Relaxed structures from a DFT study of Mo at the coincidence interface of Ru(0001) with β-Si3N4(0001)

They can include metastable forms and reference structures, such as a clean host or a free molecule. Learned potentials proposed many of the starting structures, and made any amorphous part.

A periodic cell (MoN96Ru149Si72), relaxed in r2SCAN with the first 67 atoms held:
318
Lattice="13.5215 0 0 -6.7608 11.71 0 0 0 24.551" pbc="T T T"
Ru 2.24 0.791 0.638
Ru 4.955 5.45 0.638
Ru -3.128 5.488 0.618
Ru -0.438 5.472 0.638
Ru 6.314 7.772 0.618
Ru -3.189 10.163 0.618
Ru 4.944 0.763 0.735
Ru -0.457 0.888 0.662
Ru -1.814 3.144 0.735
Ru 6.22 3.066 0.662
Ru 9.002 3.11 0.68
Ru 7.588 5.405 0.707
Ru -1.715 7.775 0.707
Ru 0.995 7.759 0.662
Ru 3.627 7.806 0.735
Ru -0.434 10.147 0.68
Ru -5.877 10.243 0.707
Ru 4.95 10.166 0.68
Ru 7.614 0.785 0.839
Ru 10.392 0.82 0.839
Ru 3.578 3.05 0.823
Ru 0.849 3.183 0.823
Ru 2.329 5.48 0.823
Ru -4.508 7.808 0.788
Ru 2.273 10.108 0.839
N 11.282 1.07 21.818
N 2.063 1.39 21.819
N 6.953 1.432 21.818
N 4.525 4.998 21.819
N 0.169 5.326 21.819
N 8.827 5.316 21.804
N -2.257 8.893 21.804
N 2.044 9.211 21.818
N 6.948 9.215 21.804
Si 9.543 3.704 21.879
Si -1.563 5.524 21.944
Si 5.563 6.399 21.944
Si 5.194 9.401 21.879
Si -1.219 10.318 21.879
Si -4.003 11.5 21.944
N 4.497 0.027 22.009
Si 5.221 1.648 21.953
Si -1.186 2.462 21.953
N -2.228 3.9 22.009
Si 2.723 7.603 21.953
N 4.488 7.787 22.009
N 9.013 0.001 23.216
Si 10.805 0.17 23.215
Si 7.971 1.469 23.215
N 8.974 2.833 23.203
N 2.252 3.904 23.213
Si 8.375 6.158 23.232
N -4.508 7.808 23.184
Si -2.761 8.08 23.232
Si 7.904 9.185 23.232
Si 1.502 10.075 23.215
N -0.181 10.261 23.203
N 4.724 10.329 23.203
Si 1.597 2.174 23.281
Si 4.079 4.202 23.281
Si 1.082 5.337 23.281
N -0.166 2.264 23.372
N 4.882 2.631 23.372
N -2.109 6.414 23.38
N 6.606 6.427 23.38
N 2.041 6.818 23.372
N -4.501 10.583 23.38
Ru 10.341 3.923 2.74
Ru 4.984 8.604 2.736
Ru -1.804 10.901 2.737
Ru 0.914 1.543 2.779
Ru 3.596 1.51 2.806
Ru 6.29 1.57 2.789
Ru 11.734 1.581 2.788
Ru -0.494 3.941 2.808
Ru 2.253 3.907 2.82
Ru 4.967 3.927 2.781
Ru 7.65 3.893 2.766
Ru -1.827 6.237 2.845
Ru 0.877 6.247 2.779
Ru 9.012 6.204 2.759
Ru 3.655 6.266 2.808
Ru 6.311 6.273 2.842
Ru -3.117 8.61 2.757
Ru -0.432 8.589 2.764
Ru 2.257 8.569 2.786
Ru 7.625 8.614 2.757
Ru -4.488 10.918 2.843
Ru 6.3 10.949 2.762
Ru 8.994 1.584 2.863
Ru 0.894 10.903 2.863
Ru 3.632 10.942 2.862
Ru 2.247 0.781 4.908
Ru 4.957 0.774 4.934
Ru 7.643 0.783 4.932
Ru 10.369 0.796 4.929
Ru 13.064 0.787 4.925
Ru 0.884 3.119 4.924
Ru 3.612 3.117 4.925
Ru 6.306 3.123 4.925
Ru 9.011 3.147 4.925
Ru 11.706 3.125 4.936
Ru -0.456 5.473 4.911
Ru 2.249 5.482 4.926
Ru 4.959 5.465 4.91
Ru 7.663 5.459 4.908
Ru 10.351 5.457 4.92
Ru -1.803 7.819 4.905
Ru 0.9 7.809 4.927
Ru 3.606 7.819 4.933
Ru 6.301 7.824 4.918
Ru 9.011 7.81 4.906
Ru -3.146 10.148 4.921
Ru -0.473 10.143 4.925
Ru 2.259 10.139 4.933
Ru 4.97 10.139 4.922
Ru 7.649 10.151 4.905
Ru 2.25 3.91 7.044
Ru 9.023 6.262 7.049
Ru -3.173 8.589 7.048
Ru 7.673 8.579 7.043
Ru 0.898 1.572 7.091
Ru 3.607 1.587 7.092
Ru 6.315 1.58 7.088
Ru 9.013 1.566 7.086
Ru 11.732 1.556 7.088
Ru -0.438 3.896 7.095
Ru 4.946 3.912 7.081
Ru 7.669 3.906 7.082
Ru 10.37 3.9 7.07
Ru 3.585 6.244 7.095
Ru 6.306 6.249 7.073
Ru -1.806 6.258 7.085
Ru 0.904 6.251 7.092
Ru -0.455 8.602 7.069
Ru 2.232 8.586 7.089
Ru 4.935 8.597 7.069
Ru -4.515 10.934 7.08
Ru -1.798 10.946 7.072
Ru 0.894 10.942 7.088
Ru 3.6 10.933 7.088
Ru 6.301 10.932 7.064
Ru 6.314 7.833 9.136
Ru -3.158 10.14 9.149
Ru -0.434 0.755 9.247
Ru 2.247 0.811 9.162
Ru 7.662 0.803 9.223
Ru 10.37 0.779 9.212
Ru 4.957 0.854 9.208
Ru -1.749 3.091 9.211
Ru 9.018 3.119 9.231
Ru 6.313 3.162 9.22
Ru -0.432 5.462 9.164
Ru 4.932 5.451 9.165
Ru 7.713 5.457 9.168
Ru 10.346 5.473 9.16
Ru -4.511 7.813 9.238
Ru 0.857 7.812 9.248
Ru 3.537 7.784 9.209
Ru -1.83 7.873 9.156
Ru 7.619 10.104 9.15
Ru -0.447 10.162 9.211
Ru 2.235 10.15 9.216
Ru 4.945 10.161 9.205
Ru 0.899 3.094 9.262
Ru 3.63 3.143 9.262
Ru 2.22 5.488 9.264
Ru -1.838 6.287 11.115
Ru 6.332 6.294 11.099
Ru -4.522 10.886 11.11
Ru 10.507 3.923 11.232
Ru 4.888 8.495 11.224
Ru -1.875 11.037 11.22
Ru 11.716 1.427 11.285
Ru 9.039 1.51 11.273
Ru 6.427 1.652 11.282
Ru 2.248 3.91 11.26
Mo 7.683 4.035 11.349
Ru 9.034 6.195 11.308
Ru -0.549 8.571 11.33
Ru 7.59 8.6 11.307
Ru -3.114 8.657 11.313
Ru 2.127 8.66 11.287
Ru 3.548 10.935 11.261
Ru 6.382 10.868 11.32
Ru 0.932 10.985 11.267
Ru 0.969 1.511 11.361
Ru 3.568 1.661 11.382
Ru -0.337 3.906 11.381
Ru 4.965 4.002 11.367
Ru 0.822 6.226 11.356
Ru 3.543 6.177 11.375
N 2.108 1.387 13.224
N 4.508 5.028 13.227
N 8.638 5.216 13.232
N 0.168 5.299 13.221
N -2.149 8.771 13.228
N 7.015 9.357 13.229
N 11.324 1.211 13.327
N 6.831 1.401 13.325
Si 5.117 1.555 13.329
Si -1.183 2.597 13.326
Si -1.564 5.592 13.283
Si 5.633 6.378 13.281
Si 2.87 7.553 13.332
N 2.158 9.115 13.322
Si 5.308 9.529 13.314
Si -1.146 10.165 13.311
Si -4.04 11.446 13.283
Si 9.435 3.696 13.353
N 11.177 3.973 13.369
N 4.638 7.879 13.361
N -2.244 11.568 13.359
N 2.261 3.901 14.525
Si 10.775 0.254 14.628
Si 7.928 1.383 14.633
Si 1.581 2.291 14.623
Si 3.995 4.113 14.623
Si 1.212 5.3 14.621
Si 8.281 6.179 14.634
N 9.02 7.784 14.568
Si -2.748 7.965 14.638
Si 8.005 9.229 14.639
Si 1.605 10.063 14.628
N 2.262 11.705 14.551
N -0.162 2.513 14.729
N 4.674 2.491 14.727
N 8.966 2.806 14.735
N -2.034 6.387 14.746
N 6.56 6.374 14.744
N 2.276 6.7 14.726
N -0.151 10.226 14.709
N 4.754 10.363 14.708
N -4.502 10.637 14.745
N 11.278 1.053 16.116
N 2.031 1.425 16.1
N 6.978 1.421 16.117
Si 5.227 1.62 16.144
Si -1.196 2.469 16.144
Si 9.51 3.703 16.137
N 11.274 3.891 16.119
N 4.515 4.938 16.1
N 0.235 5.338 16.098
N 8.787 5.318 16.094
Si -1.526 5.506 16.146
Si 5.543 6.378 16.144
Si 2.751 7.612 16.145
N 4.507 7.813 16.112
N -2.242 8.841 16.089
N 2.046 9.227 16.116
N 6.992 9.239 16.09
Si 5.233 9.433 16.118
Si -1.198 10.27 16.117
Si -3.997 11.524 16.144
N -2.238 11.708 16.112
Si 10.777 0.192 17.539
Si 7.972 1.421 17.543
Si 1.544 2.284 17.54
N 2.258 3.901 17.523
Si 4.015 4.09 17.54
Si 1.216 5.328 17.54
Si 8.301 6.188 17.528
N -4.503 7.803 17.517
Si -2.745 7.99 17.528
Si 7.978 9.232 17.529
Si 1.547 10.089 17.539
N 2.258 11.707 17.53
N -0.214 2.456 17.584
N 4.745 2.482 17.582
N 9.002 2.861 17.567
N -2.01 6.379 17.578
N 6.538 6.359 17.578
N 2.244 6.766 17.583
N -0.216 10.258 17.554
N 4.75 10.29 17.553
N -4.514 10.674 17.579
N 4.507 0.001 19.029
N 11.29 1.034 18.982
N 2.02 1.421 18.985
N 6.983 1.448 18.983
Si 5.222 1.618 19.027
Si -1.205 2.474 19.027
Si 9.516 3.714 18.997
N -2.248 3.904 19.032
N 4.523 4.938 18.983
N 0.226 5.348 18.983
N 8.779 5.324 18.969
Si -1.534 5.519 19.023
Si 5.551 6.377 19.022
Si 2.75 7.614 19.028
N 4.509 7.803 19.029
N -2.237 8.84 18.966
N 2.016 9.223 18.982
N 6.987 9.252 18.967
Si 5.224 9.419 18.989
Si -1.211 10.283 18.989
Si -4.009 11.521 19.023
N 9.015 0 20.439
Si 10.778 0.18 20.408
Si 7.977 1.436 20.41
Si 1.54 2.286 20.418
N 9.019 2.865 20.423
N 2.254 3.904 20.442
Si 4.012 4.094 20.418
Si 1.21 5.331 20.419
Si 8.298 6.195 20.397
N -4.506 7.807 20.417
Si -2.752 7.993 20.397
Si 7.977 9.234 20.398
Si 1.529 10.093 20.408
N -0.23 10.28 20.42
N 4.734 10.273 20.419
N -0.215 2.462 20.471
N 4.737 2.486 20.47
N -2.028 6.382 20.466
N 6.541 6.373 20.467
N 2.241 6.762 20.471
N -4.511 10.665 20.467

A periodic cell (MoN96Ru149Si72), relaxed in r2SCAN with the first 67 atoms held:
318
Lattice="13.5215 0 0 -6.7608 11.71 0 0 0 24.551" pbc="T T T"
Ru 2.24 0.791 0.638
Ru 4.955 5.45 0.638
Ru -3.128 5.488 0.618
Ru -0.438 5.472 0.638
Ru 6.314 7.772 0.618
Ru -3.189 10.163 0.618
Ru 4.944 0.763 0.735
Ru -0.457 0.888 0.662
Ru -1.814 3.144 0.735
Ru 6.22 3.066 0.662
Ru 9.002 3.11 0.68
Ru 7.588 5.405 0.707
Ru -1.715 7.775 0.707
Ru 0.995 7.759 0.662
Ru 3.627 7.806 0.735
Ru -0.434 10.147 0.68
Ru -5.877 10.243 0.707
Ru 4.95 10.166 0.68
Ru 7.614 0.785 0.839
Ru 10.392 0.82 0.839
Ru 3.578 3.05 0.823
Ru 0.849 3.183 0.823
Ru 2.329 5.48 0.823
Ru -4.508 7.808 0.788
Ru 2.273 10.108 0.839
N 11.282 1.07 21.818
N 2.063 1.39 21.819
N 6.953 1.432 21.818
N 4.525 4.998 21.819
N 0.169 5.326 21.819
N 8.827 5.316 21.804
N -2.257 8.893 21.804
N 2.044 9.211 21.818
N 6.948 9.215 21.804
Si 9.543 3.704 21.879
Si -1.563 5.524 21.944
Si 5.563 6.399 21.944
Si 5.194 9.401 21.879
Si -1.219 10.318 21.879
Si -4.003 11.5 21.944
N 4.497 0.027 22.009
Si 5.221 1.648 21.953
Si -1.186 2.462 21.953
N -2.228 3.9 22.009
Si 2.723 7.603 21.953
N 4.488 7.787 22.009
N 9.013 0.001 23.216
Si 10.805 0.17 23.215
Si 7.971 1.469 23.215
N 8.974 2.833 23.203
N 2.252 3.904 23.213
Si 8.375 6.158 23.232
N -4.508 7.808 23.184
Si -2.761 8.08 23.232
Si 7.904 9.185 23.232
Si 1.502 10.075 23.215
N -0.181 10.261 23.203
N 4.724 10.329 23.203
Si 1.597 2.174 23.281
Si 4.079 4.202 23.281
Si 1.082 5.337 23.281
N -0.166 2.264 23.372
N 4.882 2.631 23.372
N -2.109 6.414 23.38
N 6.606 6.427 23.38
N 2.041 6.818 23.372
N -4.501 10.583 23.38
Ru 10.341 3.921 2.737
Ru 4.985 8.603 2.738
Ru -1.804 10.901 2.737
Ru 0.915 1.543 2.78
Ru 3.596 1.51 2.807
Ru 6.289 1.57 2.788
Ru 11.736 1.579 2.79
Ru -0.494 3.94 2.807
Ru 2.254 3.905 2.82
Ru 4.968 3.927 2.78
Ru 7.65 3.891 2.763
Ru -1.827 6.236 2.844
Ru 0.878 6.247 2.779
Ru 9.012 6.203 2.757
Ru 3.657 6.265 2.808
Ru 6.312 6.271 2.843
Ru -3.116 8.609 2.757
Ru -0.431 8.588 2.763
Ru 2.258 8.568 2.789
Ru 7.625 8.614 2.757
Ru -4.488 10.918 2.844
Ru 6.302 10.948 2.765
Ru 8.994 1.584 2.865
Ru 0.894 10.904 2.864
Ru 3.634 10.941 2.863
Ru 2.249 0.779 4.91
Ru 4.959 0.774 4.935
Ru 7.645 0.78 4.933
Ru 10.369 0.794 4.932
Ru 13.066 0.784 4.926
Ru 0.886 3.118 4.925
Ru 3.616 3.117 4.928
Ru 6.307 3.122 4.927
Ru 9.013 3.146 4.922
Ru 11.707 3.124 4.936
Ru -0.453 5.471 4.908
Ru 2.252 5.481 4.927
Ru 4.961 5.465 4.912
Ru 7.664 5.459 4.904
Ru 10.354 5.455 4.921
Ru -1.801 7.817 4.902
Ru 0.901 7.807 4.928
Ru 3.608 7.818 4.933
Ru 6.302 7.82 4.921
Ru 9.011 7.809 4.904
Ru -3.145 10.148 4.921
Ru -0.473 10.142 4.924
Ru 2.262 10.138 4.933
Ru 4.97 10.137 4.925
Ru 7.65 10.149 4.906
Ru 2.254 3.908 7.045
Ru 9.018 6.265 7.044
Ru -3.172 8.587 7.044
Ru 7.671 8.579 7.045
Ru 11.741 1.548 7.093
Ru 0.898 1.569 7.094
Ru 3.61 1.585 7.096
Ru 6.314 1.585 7.095
Ru 9.012 1.564 7.084
Ru -0.436 3.894 7.093
Ru 4.953 3.903 7.091
Ru 7.667 3.906 7.067
Ru 10.372 3.889 7.068
Ru 0.906 6.246 7.09
Ru 3.586 6.244 7.096
Ru 6.317 6.245 7.082
Ru -1.8 6.256 7.079
Ru -0.453 8.598 7.065
Ru 2.24 8.582 7.093
Ru 4.936 8.592 7.076
Ru -4.514 10.93 7.082
Ru -1.797 10.947 7.071
Ru 0.894 10.944 7.079
Ru 3.604 10.928 7.101
Ru 6.3 10.932 7.065
Ru 10.35 5.469 9.147
Ru -1.829 7.867 9.15
Ru -3.156 10.133 9.148
Ru 2.249 0.808 9.162
Ru 7.666 0.796 9.223
Ru 10.371 0.771 9.217
Ru 4.96 0.855 9.214
Ru -1.748 3.088 9.206
Ru 9.016 3.117 9.204
Ru 6.324 3.165 9.247
Ru -0.431 5.458 9.163
Ru 4.939 5.455 9.164
Ru 7.726 5.46 9.152
Ru 0.855 7.804 9.244
Ru 3.539 7.778 9.22
Ru 6.317 7.819 9.152
Ru 9.01 7.809 9.23
Ru 7.62 10.102 9.153
Ru -0.45 10.158 9.205
Ru 2.237 10.153 9.224
Ru 4.94 10.156 9.238
Ru -0.427 0.747 9.253
Ru 0.901 3.091 9.262
Ru 3.634 3.142 9.266
Ru 2.222 5.483 9.263
Ru -1.843 6.278 11.11
Ru 6.369 6.263 11.114
Ru -4.513 10.885 11.111
Ru 10.497 3.909 11.216
Ru 4.893 8.46 11.232
Ru -1.883 11.039 11.219
Ru 11.733 1.431 11.276
Ru 9.028 1.54 11.269
Ru 6.425 1.648 11.289
Ru 2.252 3.905 11.26
Ru 7.685 4.009 11.329
Ru 9.044 6.195 11.308
Ru -3.121 8.637 11.309
Ru -0.551 8.576 11.321
Ru 2.128 8.643 11.285
Ru 7.604 8.594 11.305
Mo 3.534 10.935 11.306
Ru 6.401 10.868 11.34
Ru 0.899 10.987 11.27
Ru 0.968 1.508 11.363
Ru 3.566 1.664 11.386
Ru -0.348 3.91 11.374
Ru 4.969 3.994 11.354
Ru 0.821 6.213 11.354
Ru 3.543 6.166 11.377
N 2.106 1.388 13.224
N 4.512 5.027 13.224
N 0.154 5.296 13.222
N 8.674 5.285 13.226
N -2.145 8.766 13.222
N 7.02 9.371 13.228
N 11.306 1.185 13.318
N 6.82 1.38 13.324
Si 5.11 1.545 13.332
Si -1.214 2.589 13.325
Si 9.379 3.718 13.308
Si -1.582 5.579 13.281
Si 5.638 6.375 13.285
Si 2.881 7.569 13.329
N 2.218 9.161 13.319
Si 5.315 9.528 13.323
Si -1.143 10.161 13.306
Si -4.043 11.448 13.285
N 11.144 3.963 13.357
N 4.65 7.876 13.366
N -2.248 11.559 13.36
N 2.255 3.906 14.52
N 9.021 0.005 14.558
Si 10.773 0.252 14.641
Si 7.921 1.393 14.63
Si 1.571 2.295 14.619
Si 3.992 4.113 14.619
Si 1.206 5.308 14.615
Si 8.286 6.203 14.64
N -4.5 7.805 14.579
Si -2.747 7.969 14.636
Si 8.004 9.242 14.643
Si 1.609 10.072 14.63
N -0.177 2.51 14.721
N 4.671 2.49 14.726
N 8.936 2.832 14.71
N -2.043 6.386 14.742
N 6.563 6.376 14.748
N 2.266 6.716 14.718
N -0.148 10.22 14.706
N 4.757 10.364 14.718
N -4.507 10.648 14.748
N 4.523 0.001 16.111
N 11.273 1.058 16.121
N 2.026 1.432 16.098
N 6.976 1.425 16.116
Si 5.225 1.623 16.144
Si -1.201 2.475 16.144
Si 9.502 3.712 16.119
N 11.268 3.893 16.112
N 4.512 4.94 16.097
N 0.232 5.342 16.095
N 8.788 5.329 16.093
Si -1.53 5.508 16.142
Si 5.542 6.379 16.145
Si 2.748 7.617 16.143
N 4.505 7.814 16.114
N -2.239 8.843 16.088
N 2.047 9.233 16.116
N 6.99 9.243 16.094
Si 5.232 9.433 16.125
Si -1.197 10.272 16.116
Si -3.999 11.532 16.145
N 9.017 0.001 17.532
Si 10.775 0.194 17.543
Si 7.97 1.426 17.54
Si 1.542 2.288 17.539
N 2.256 3.904 17.521
Si 4.012 4.093 17.538
Si 1.214 5.331 17.537
Si 8.3 6.191 17.529
N -4.503 7.807 17.52
Si -2.745 7.993 17.527
Si 7.978 9.236 17.531
Si 1.546 10.092 17.54
N -0.217 2.461 17.582
N 4.743 2.484 17.582
N 8.999 2.867 17.555
N -2.012 6.381 17.576
N 6.536 6.36 17.579
N 2.241 6.769 17.58
N -0.217 10.261 17.554
N 4.748 10.293 17.558
N -4.515 10.679 17.579
N 4.506 0.003 19.029
N 11.289 1.036 18.983
N 2.019 1.423 18.983
N 6.983 1.452 18.982
Si 5.222 1.621 19.027
Si -1.206 2.477 19.027
Si 9.515 3.715 18.99
N -2.249 3.905 19.029
N 4.521 4.94 18.983
N 0.224 5.349 18.982
N 8.778 5.326 18.968
Si -1.536 5.52 19.022
Si 5.55 6.378 19.023
Si 2.749 7.615 19.027
N 4.508 7.804 19.03
N -2.237 8.842 18.966
N 2.015 9.225 18.982
N 6.986 9.254 18.968
Si 5.223 9.421 18.992
Si -1.211 10.285 18.989
Si -4.01 11.523 19.023
N 9.014 0.001 20.439
Si 10.777 0.181 20.409
Si 7.977 1.437 20.409
Si 1.539 2.287 20.418
N 9.019 2.867 20.42
N 2.253 3.905 20.441
Si 4.012 4.095 20.418
Si 1.209 5.332 20.418
Si 8.298 6.195 20.397
N -4.507 7.808 20.418
Si -2.752 7.993 20.396
Si 7.977 9.235 20.398
Si 1.528 10.094 20.409
N -0.231 10.281 20.42
N 4.734 10.274 20.42
N -0.216 2.463 20.471
N 4.736 2.486 20.47
N -2.029 6.382 20.466
N 6.541 6.374 20.467
N 2.24 6.763 20.47
N -4.511 10.666 20.467

A periodic cell (MoN96Ru149Si72), relaxed in r2SCAN with the first 67 atoms held:
318
Lattice="13.5215 0 0 -6.7608 11.71 0 0 0 24.551" pbc="T T T"
Ru 2.24 0.791 0.638
Ru 4.955 5.45 0.638
Ru -3.128 5.488 0.618
Ru -0.438 5.472 0.638
Ru 6.314 7.772 0.618
Ru -3.189 10.163 0.618
Ru 4.944 0.763 0.735
Ru -0.457 0.888 0.662
Ru -1.814 3.144 0.735
Ru 6.22 3.066 0.662
Ru 9.002 3.11 0.68
Ru 7.588 5.405 0.707
Ru -1.715 7.775 0.707
Ru 0.995 7.759 0.662
Ru 3.627 7.806 0.735
Ru -0.434 10.147 0.68
Ru -5.877 10.243 0.707
Ru 4.95 10.166 0.68
Ru 7.614 0.785 0.839
Ru 10.392 0.82 0.839
Ru 3.578 3.05 0.823
Ru 0.849 3.183 0.823
Ru 2.329 5.48 0.823
Ru -4.508 7.808 0.788
Ru 2.273 10.108 0.839
N 11.282 1.07 21.818
N 2.063 1.39 21.819
N 6.953 1.432 21.818
N 4.525 4.998 21.819
N 0.169 5.326 21.819
N 8.827 5.316 21.804
N -2.257 8.893 21.804
N 2.044 9.211 21.818
N 6.948 9.215 21.804
Si 9.543 3.704 21.879
Si -1.563 5.524 21.944
Si 5.563 6.399 21.944
Si 5.194 9.401 21.879
Si -1.219 10.318 21.879
Si -4.003 11.5 21.944
N 4.497 0.027 22.009
Si 5.221 1.648 21.953
Si -1.186 2.462 21.953
N -2.228 3.9 22.009
Si 2.723 7.603 21.953
N 4.488 7.787 22.009
N 9.013 0.001 23.216
Si 10.805 0.17 23.215
Si 7.971 1.469 23.215
N 8.974 2.833 23.203
N 2.252 3.904 23.213
Si 8.375 6.158 23.232
N -4.508 7.808 23.184
Si -2.761 8.08 23.232
Si 7.904 9.185 23.232
Si 1.502 10.075 23.215
N -0.181 10.261 23.203
N 4.724 10.329 23.203
Si 1.597 2.174 23.281
Si 4.079 4.202 23.281
Si 1.082 5.337 23.281
N -0.166 2.264 23.372
N 4.882 2.631 23.372
N -2.109 6.414 23.38
N 6.606 6.427 23.38
N 2.041 6.818 23.372
N -4.501 10.583 23.38
Ru 10.339 3.919 2.739
Ru 4.985 8.601 2.735
Ru -1.804 10.899 2.736
Ru 0.915 1.54 2.779
Ru 3.595 1.507 2.807
Ru 6.289 1.568 2.788
Ru 11.733 1.576 2.793
Ru -0.493 3.938 2.808
Ru 2.253 3.903 2.821
Ru 4.967 3.923 2.78
Ru 7.65 3.889 2.762
Ru -1.826 6.233 2.843
Ru 0.877 6.243 2.779
Ru 9.011 6.2 2.756
Ru 3.656 6.263 2.809
Ru 6.312 6.268 2.843
Ru -3.116 8.607 2.756
Ru -0.432 8.586 2.762
Ru 2.258 8.565 2.786
Ru 7.624 8.61 2.757
Ru -4.488 10.915 2.842
Ru 6.3 10.944 2.766
Ru 8.993 1.58 2.864
Ru 0.893 10.901 2.862
Ru 3.634 10.937 2.862
Ru 2.249 0.772 4.91
Ru 4.959 0.768 4.933
Ru 7.643 0.774 4.933
Ru 10.367 0.789 4.935
Ru 13.065 0.778 4.924
Ru 0.884 3.111 4.927
Ru 3.615 3.111 4.928
Ru 6.307 3.116 4.926
Ru 9.014 3.138 4.921
Ru 11.705 3.117 4.935
Ru 10.354 5.45 4.92
Ru -0.456 5.466 4.909
Ru 2.251 5.474 4.928
Ru 4.961 5.459 4.91
Ru 7.663 5.452 4.907
Ru -1.803 7.81 4.902
Ru 0.9 7.801 4.925
Ru 3.606 7.811 4.935
Ru 6.301 7.814 4.923
Ru 9.011 7.803 4.902
Ru -3.146 10.142 4.92
Ru -0.473 10.136 4.923
Ru 2.258 10.129 4.929
Ru 4.972 10.131 4.925
Ru 7.65 10.143 4.904
Ru 2.251 3.898 7.047
Ru 9.017 6.255 7.043
Ru -3.173 8.577 7.043
Ru 7.672 8.567 7.045
Ru 11.734 1.541 7.101
Ru 0.901 1.566 7.086
Ru 3.607 1.576 7.094
Ru 6.311 1.577 7.09
Ru 9.017 1.56 7.086
Ru -0.433 3.881 7.088
Ru 4.952 3.893 7.092
Ru 7.67 3.894 7.068
Ru 10.368 3.878 7.074
Ru -1.804 6.246 7.079
Ru 0.905 6.236 7.089
Ru 3.585 6.233 7.095
Ru 6.314 6.234 7.081
Ru -0.457 8.589 7.063
Ru 2.232 8.57 7.088
Ru 4.941 8.583 7.072
Ru -4.516 10.921 7.081
Ru -1.798 10.937 7.07
Ru 0.895 10.926 7.083
Ru 3.606 10.908 7.077
Ru 6.297 10.913 7.066
Ru 10.345 5.458 9.147
Ru -1.834 7.855 9.15
Ru -3.16 10.124 9.148
Ru 7.622 10.085 9.149
Ru 13.085 0.733 9.241
Ru 2.246 0.794 9.162
Ru 4.958 0.844 9.209
Ru 7.657 0.782 9.208
Ru 10.373 0.751 9.222
Ru -1.749 3.072 9.216
Ru 9.02 3.103 9.214
Ru 6.323 3.152 9.248
Ru -0.43 5.443 9.16
Ru 4.935 5.443 9.163
Ru 7.723 5.448 9.153
Ru 0.85 7.791 9.24
Ru 3.534 7.766 9.211
Ru 6.318 7.805 9.151
Ru 9.012 7.798 9.228
Ru -0.449 10.147 9.205
Ru 2.231 10.128 9.204
Ru 4.946 10.143 9.221
Ru 0.891 3.079 9.274
Ru 3.63 3.132 9.265
Ru 2.218 5.472 9.268
Ru -1.846 6.268 11.105
Ru 6.357 6.253 11.109
Ru -4.522 10.87 11.113
Ru 10.49 3.899 11.236
Ru 4.896 8.461 11.217
Ru -1.878 11.029 11.215
Mo 11.693 1.379 11.315
Ru 9.019 1.521 11.253
Ru 6.414 1.631 11.284
Ru 2.247 3.889 11.263
Ru 7.698 3.985 11.323
Ru 9.026 6.196 11.309
Ru -3.121 8.63 11.31
Ru -0.56 8.559 11.321
Ru 2.11 8.622 11.283
Ru 7.605 8.565 11.312
Ru 6.38 10.831 11.344
Ru 3.538 10.879 11.277
Ru 0.925 10.961 11.255
Ru 0.979 1.498 11.358
Ru 3.585 1.651 11.377
Ru -0.354 3.87 11.402
Ru 4.97 3.984 11.357
Ru 3.546 6.15 11.386
Ru 0.821 6.217 11.357
N 2.101 1.403 13.231
N 4.514 5.046 13.223
N 0.151 5.305 13.226
N 8.665 5.305 13.231
N -2.144 8.782 13.225
N 7.008 9.384 13.217
N 11.375 1.25 13.333
N 6.822 1.399 13.323
Si 5.113 1.564 13.333
Si 9.382 3.748 13.319
Si -1.582 5.618 13.284
Si 5.636 6.402 13.283
Si 2.877 7.574 13.326
N 2.181 9.15 13.312
Si 5.296 9.562 13.303
Si -1.144 10.179 13.307
Si -4.048 11.464 13.28
Si -1.176 2.688 13.384
N 11.139 4.012 13.391
N 4.643 7.903 13.358
N -2.251 11.577 13.354
N 9.035 0.029 14.541
N 2.263 3.923 14.522
Si 10.788 0.29 14.638
Si 7.925 1.409 14.624
Si 1.587 2.312 14.632
Si 3.998 4.133 14.619
Si 1.209 5.32 14.619
Si 8.283 6.224 14.643
N -4.504 7.825 14.577
Si -2.75 7.992 14.641
Si 7.997 9.262 14.635
Si 1.615 10.091 14.621
N 4.673 2.508 14.726
N 8.946 2.845 14.71
N 6.56 6.402 14.747
N 2.271 6.725 14.719
N -0.145 10.244 14.704
N 4.758 10.395 14.708
N -4.508 10.664 14.745
N -0.153 2.556 14.768
N -2.036 6.416 14.751
N 4.526 0.015 16.109
N 11.28 1.078 16.129
N 2.035 1.444 16.106
N 6.979 1.438 16.112
Si 5.228 1.637 16.142
Si 9.505 3.727 16.122
N -2.25 3.912 16.123
N 4.516 4.956 16.099
N 8.786 5.343 16.092
N 0.234 5.36 16.098
Si -1.527 5.529 16.146
Si 5.541 6.399 16.145
Si 2.748 7.633 16.14
N 4.504 7.834 16.109
N -2.241 8.863 16.093
N 2.05 9.251 16.11
N 6.988 9.262 16.088
Si 5.231 9.455 16.115
Si -1.193 10.288 16.116
Si -3.995 11.542 16.145
Si -1.196 2.496 16.17
N 9.02 0.013 17.529
Si 10.777 0.206 17.545
Si 7.972 1.437 17.538
Si 1.547 2.299 17.547
N 2.259 3.916 17.522
Si 4.016 4.105 17.538
Si 1.216 5.344 17.538
Si 8.3 6.203 17.53
N -4.503 7.819 17.518
Si -2.746 8.007 17.529
Si 7.977 9.248 17.526
Si 1.548 10.104 17.538
N -0.211 2.472 17.601
N 4.746 2.495 17.581
N 9.001 2.878 17.555
N -2.011 6.395 17.581
N 6.536 6.375 17.579
N 2.243 6.782 17.578
N -0.214 10.273 17.554
N 4.749 10.306 17.555
N -4.513 10.688 17.577
N 4.508 0.01 19.028
N 11.289 1.044 18.988
N 2.023 1.43 18.987
N 6.984 1.458 18.98
Si 5.223 1.628 19.026
Si -1.206 2.484 19.038
Si 9.515 3.723 18.992
N -2.248 3.913 19.033
N 4.523 4.947 18.984
N 8.778 5.333 18.968
N 0.226 5.358 18.982
Si -1.535 5.529 19.023
Si 5.551 6.387 19.023
Si 2.75 7.624 19.026
N 4.509 7.812 19.028
N -2.237 8.851 18.969
N 2.017 9.233 18.98
N 6.986 9.262 18.965
Si 5.224 9.429 18.988
Si -1.209 10.293 18.989
Si -4.008 11.529 19.024
N 9.014 0.004 20.439
Si 10.777 0.183 20.41
Si 7.977 1.44 20.408
Si 1.541 2.291 20.422
N 9.018 2.87 20.419
N 2.254 3.909 20.441
Si 4.013 4.098 20.417
Si 1.21 5.336 20.418
Si 8.298 6.199 20.399
N -4.507 7.811 20.417
Si -2.752 7.997 20.396
Si 7.976 9.238 20.397
Si 1.529 10.097 20.409
N -0.23 10.285 20.42
N 4.734 10.277 20.42
N -0.214 2.467 20.477
N 4.737 2.49 20.47
N -2.028 6.386 20.467
N 6.541 6.378 20.468
N 2.241 6.768 20.468
N -4.511 10.669 20.465
